Relaxed crystal structures

ZrNbMoN5 (P4mm), relaxed in r2SCAN:
{"group": "P4mm", "cell": {"a": 3.751, "c": 7.793}, "sites": [["Zr", "1a", 0, 0, 0], ["Nb", "1b", 0.5, 0.5, 0.2602], ["Mo", "1b", 0.5, 0.5, 0.7358], ["N", "1b", 0.5, 0.5, 0.5094], ["N", "2c", 0.5, 0, 0.1661], ["N", "2c", 0.5, 0, 0.8194]]}

ZrNbMoN5 (Cmc21), relaxed in r2SCAN:
{"group": "Cmc2_1", "cell": {"a": 3.86, "b": 10.338, "c": 10.597}, "sites": [["Zr", "4a", 0, 0.2093, 0], ["Nb", "4a", 0, 0.1405, 0.3168], ["Mo", "4a", 0, 0.1165, 0.6957], ["N", "4a", 0, 0.0392, 0.1264], ["N", "4a", 0, 0.0483, 0.859], ["N", "4a", 0, 0.2143, 0.4938], ["N", "4a", 0, 0.3107, 0.8126], ["N", "4a", 0, 0.3161, 0.1819]]}

ZrNbMoN5 (P-1), relaxed in r2SCAN:
{"group": "P-1", "cell": {"a": 8.117, "b": 8.816, "c": 6.379, "alpha": 91.37, "beta": 102.11, "gamma": 106.28}, "sites": [["Zr", "2i", 0.3501, 0.7192, 0.4702], ["Nb", "2i", 0.2853, 0.6935, 0.9673], ["Nb", "2i", 0.1075, 0.3896, 0.5946], ["Zr", "2i", 0.1118, 0.9172, 0.1763], ["Mo", "2i", 0.2898, 0.0665, 0.7156], ["Mo", "2i", 0.2917, 0.3388, 0.1654], ["N", "2i", 0.1177, 0.1555, 0.1078], ["N", "2i", 0.1403, 0.684, 0.1699], ["N", "2i", 0.2566, 0.4537, 0.9263], ["N", "2i", 0.2661, 0.925, 0.9198], ["N", "2i", 0.1056, 0.1589, 0.6536], ["N", "2i", 0.1193, 0.6286, 0.628], ["N", "2i", 0.2805, 0.4468, 0.4251], ["N", "2i", 0.2981, 0.9516, 0.4776], ["N", "2i", 0.496, 0.2826, 0.2208], ["N", "2i", 0.5035, 0.2324, 0.7801]]}

ZrNbMoN5 (P-1), no spin, relaxed in r2SCAN:
{"group": "P-1", "cell": {"a": 7.925, "b": 8.887, "c": 6.335, "alpha": 91.06, "beta": 99.92, "gamma": 104.29}, "sites": [["Zr", "2i", 0.3514, 0.6902, 0.4471], ["Nb", "2i", 0.2797, 0.6953, 0.9192], ["Zr", "2i", 0.0895, 0.378, 0.6453], ["Nb", "2i", 0.1372, 0.9297, 0.1987], ["Mo", "2i", 0.2923, 0.0608, 0.7209], ["Mo", "2i", 0.2882, 0.3291, 0.1789], ["N", "2i", 0.1154, 0.1486, 0.1324], ["N", "2i", 0.137, 0.6973, 0.1869], ["N", "2i", 0.2557, 0.4607, 0.9614], ["N", "2i", 0.2759, 0.9295, 0.9452], ["N", "2i", 0.0936, 0.1382, 0.6781], ["N", "2i", 0.1238, 0.6333, 0.6419], ["N", "2i", 0.2864, 0.4361, 0.429], ["N", "2i", 0.3007, 0.9511, 0.4668], ["N", "2i", 0.5115, 0.2787, 0.2238], ["N", "2i", 0.4835, 0.2257, 0.7753]]}

ZrNbMoN5 (C2/m), relaxed in r2SCAN:
{"group": "C2/m", "cell": {"a": 10.501, "b": 3.882, "c": 10.428, "beta": 86.22}, "sites": [["Zr", "4i", 0.134, 0, 0.0615], ["Nb", "4i", 0.7993, 0, 0.2424], ["Mo", "4i", 0.1267, 0, 0.4317], ["N", "4i", 0.6968, 0, 0.0891], ["N", "4i", 0.2382, 0, 0.2662], ["N", "4i", 0.6821, 0, 0.4384], ["N", "4i", 0.9443, 0, 0.124], ["N", "4i", 0.9664, 0, 0.3828]]}

ZrNbMoN5 (C2/m), no spin, relaxed in r2SCAN:
{"group": "C2/m", "cell": {"a": 10.502, "b": 3.919, "c": 10.053, "beta": 92.02}, "sites": [["Zr", "4i", 0.1453, 0, 0.0544], ["Mo", "4i", 0.8077, 0, 0.2634], ["Nb", "4i", 0.0808, 0, 0.3676], ["N", "4i", 0.6996, 0, 0.0759], ["N", "4i", 0.2454, 0, 0.2506], ["N", "4i", 0.6192, 0, 0.3612], ["N", "4i", 0.958, 0, 0.1644], ["N", "4i", 0.8901, 0, 0.4269]]}

ZrNbMoN5 (Cmc21), relaxed in r2SCAN:
{"group": "Cmc2_1", "cell": {"a": 3.935, "b": 10.411, "c": 10.374}, "sites": [["Nb", "4a", 0, 0.2088, 0], ["Zr", "4a", 0, 0.1393, 0.3169], ["Mo", "4a", 0, 0.1206, 0.6923], ["N", "4a", 0, 0.0348, 0.1217], ["N", "4a", 0, 0.0588, 0.8586], ["N", "4a", 0, 0.2453, 0.5118], ["N", "4a", 0, 0.3079, 0.8373], ["N", "4a", 0, 0.3126, 0.1777]]}

ZrNbMoN5 (P21/c), relaxed in r2SCAN:
{"group": "P2_1/c", "cell": {"a": 5.553, "b": 10.451, "c": 7.808, "beta": 110.23}, "sites": [["Nb", "4e", 0.5896, 0.2452, 0.6357], ["Zr", "4e", 0.7261, 0.5615, 0.684], ["Mo", "4e", 0.7573, 0.935, 0.6908], ["N", "4e", 0.9313, 0.3642, 0.7207], ["N", "4e", 0.8774, 0.1013, 0.724], ["N", "4e", 0.5087, 0.7414, 0.63], ["N", "4e", 0.3574, 0.0851, 0.573], ["N", "4e", 0.4024, 0.4218, 0.6131]]}

ZrNbMoN5 (P21/c), relaxed in r2SCAN:
{"group": "P2_1/c", "cell": {"a": 5.488, "b": 10.742, "c": 7.703, "beta": 109.9}, "sites": [["Zr", "4e", 0.5885, 0.2522, 0.644], ["Nb", "4e", 0.7194, 0.5673, 0.6918], ["Mo", "4e", 0.7656, 0.947, 0.6946], ["N", "4e", 0.9247, 0.3766, 0.7207], ["N", "4e", 0.9009, 0.1082, 0.7244], ["N", "4e", 0.5645, 0.7365, 0.6424], ["N", "4e", 0.354, 0.0735, 0.5757], ["N", "4e", 0.3931, 0.436, 0.6096]]}

ZrNbMoN5 (P21), relaxed in r2SCAN:
{"group": "P2_1", "cell": {"a": 5.53, "b": 10.765, "c": 7.675, "beta": 109.97}, "sites": [["Zr", "2a", 0.6123, 0.252, 0.4167], ["Nb", "2a", 0.7027, 0.5625, 0.4171], ["Mo", "2a", 0.7705, 0.9593, 0.4471], ["N", "2a", 0.9248, 0.3828, 0.4777], ["N", "2a", 0.9279, 0.1148, 0.4994], ["N", "2a", 0.4939, 0.7283, 0.3427], ["N", "2a", 0.38, 0.086, 0.3528], ["N", "2a", 0.3884, 0.4213, 0.3635], ["Mo", "2a", 0.6764, 0.2371, 0.9195], ["Zr", "2a", 0.7268, 0.9242, 0.9432], ["Nb", "2a", 0.6958, 0.5612, 0.9195], ["N", "2a", 0.8729, 0.3778, 0.9625], ["N", "2a", 0.9236, 0.1155, 0.9857], ["N", "2a", 0.5109, 0.7443, 0.8976], ["N", "2a", 0.3997, 0.0498, 0.8581], ["N", "2a", 0.3652, 0.4423, 0.8131]]}

ZrNbMoN5 (P21), relaxed in r2SCAN:
{"group": "P2_1", "cell": {"a": 5.521, "b": 10.628, "c": 7.727, "beta": 109.96}, "sites": [["Zr", "2a", 0.5968, 0.252, 0.3969], ["Nb", "2a", 0.7202, 0.5682, 0.4405], ["Mo", "2a", 0.7626, 0.947, 0.442], ["N", "2a", 0.9277, 0.3773, 0.47], ["N", "2a", 0.904, 0.1089, 0.4751], ["N", "2a", 0.5426, 0.7356, 0.3809], ["N", "2a", 0.3505, 0.0796, 0.3277], ["N", "2a", 0.3996, 0.4339, 0.3656], ["Nb", "2a", 0.5867, 0.2542, 0.8952], ["Zr", "2a", 0.7229, 0.9411, 0.9346], ["Mo", "2a", 0.7612, 0.5635, 0.9429], ["N", "2a", 0.9258, 0.1351, 0.973], ["N", "2a", 0.8773, 0.3989, 0.9732], ["N", "2a", 0.5332, 0.7587, 0.8929], ["N", "2a", 0.3651, 0.4201, 0.8203], ["N", "2a", 0.3952, 0.0751, 0.8587]]}

ZrNbMoN5 (Pnma), relaxed in r2SCAN:
{"group": "Pnma", "cell": {"a": 10.66, "b": 3.836, "c": 10.356}, "sites": [["Zr", "4c", 0.2414, 0.25, 0.4585], ["Nb", "4c", 0.5702, 0.25, 0.3903], ["Mo", "4c", 0.9417, 0.25, 0.3635], ["N", "4c", 0.3755, 0.25, 0.2912], ["N", "4c", 0.1085, 0.25, 0.2977], ["N", "4c", 0.7469, 0.25, 0.4623], ["N", "4c", 0.0681, 0.25, 0.5735], ["N", "4c", 0.4327, 0.25, 0.5518]]}

ZrNbMoN5 (Pnma), no spin, relaxed in r2SCAN:
{"group": "Pnma", "cell": {"a": 10.415, "b": 3.901, "c": 10.494}, "sites": [["Nb", "4c", 0.2338, 0.25, 0.4589], ["Zr", "4c", 0.5662, 0.25, 0.3915], ["Mo", "4c", 0.9345, 0.25, 0.3648], ["N", "4c", 0.3667, 0.25, 0.2877], ["N", "4c", 0.1052, 0.25, 0.3088], ["N", "4c", 0.7614, 0.25, 0.4892], ["N", "4c", 0.0774, 0.25, 0.5756], ["N", "4c", 0.4153, 0.25, 0.541]]}

ZrNbMoN5 (P21/c), relaxed in r2SCAN:
{"group": "P2_1/a", "cell": {"a": 10.533, "b": 10.425, "c": 7.734, "beta": 90.14}, "sites": [["Zr", "4e", 0.2378, 0.455, 0.123], ["Nb", "4e", 0.5667, 0.3935, 0.1253], ["Mo", "4e", 0.9393, 0.362, 0.1201], ["N", "4e", 0.374, 0.2921, 0.1193], ["N", "4e", 0.1068, 0.2947, 0.1287], ["N", "4e", 0.7526, 0.4704, 0.1311], ["N", "4e", 0.0691, 0.575, 0.1227], ["N", "4e", 0.425, 0.548, 0.1187], ["Nb", "4e", 0.2338, 0.4618, 0.6254], ["Zr", "4e", 0.5666, 0.3888, 0.6239], ["Mo", "4e", 0.9359, 0.366, 0.6257], ["N", "4e", 0.3691, 0.2882, 0.6268], ["N", "4e", 0.107, 0.3113, 0.6232], ["N", "4e", 0.7571, 0.4791, 0.6183], ["N", "4e", 0.0742, 0.5747, 0.6276], ["N", "4e", 0.422, 0.5445, 0.6314]]}

Nb3N5 (C2/m), no spin, relaxed in r2SCAN:
{"group": "C2/m", "cell": {"a": 10.899, "b": 4, "c": 9.578, "beta": 95.81}, "sites": [["Nb", "4i", 0.1365, 0, 0.0323], ["Nb", "4i", 0.7563, 0, 0.2763], ["Nb", "4i", 0.064, 0, 0.3652], ["N", "4i", 0.6919, 0, 0.0592], ["N", "4i", 0.227, 0, 0.2527], ["N", "4i", 0.6052, 0, 0.3618], ["N", "4i", 0.9728, 0, 0.139], ["N", "4i", 0.8947, 0, 0.4247]]}

ZrNbMoN5 (Pnma), relaxed in r2SCAN:
{"group": "Pnma", "cell": {"a": 5.186, "b": 5.371, "c": 14.75}, "sites": [["Zr", "4c", 0.1787, 0.25, 0.1763], ["Nb", "4c", 0.4141, 0.25, 0.808], ["Mo", "4c", 0.1255, 0.25, 0.4824], ["N", "4c", 0.4407, 0.25, 0.4523], ["N", "8d", 0.0537, 0.0082, 0.5894], ["N", "8d", 0.1212, 0.0072, 0.7702]]}
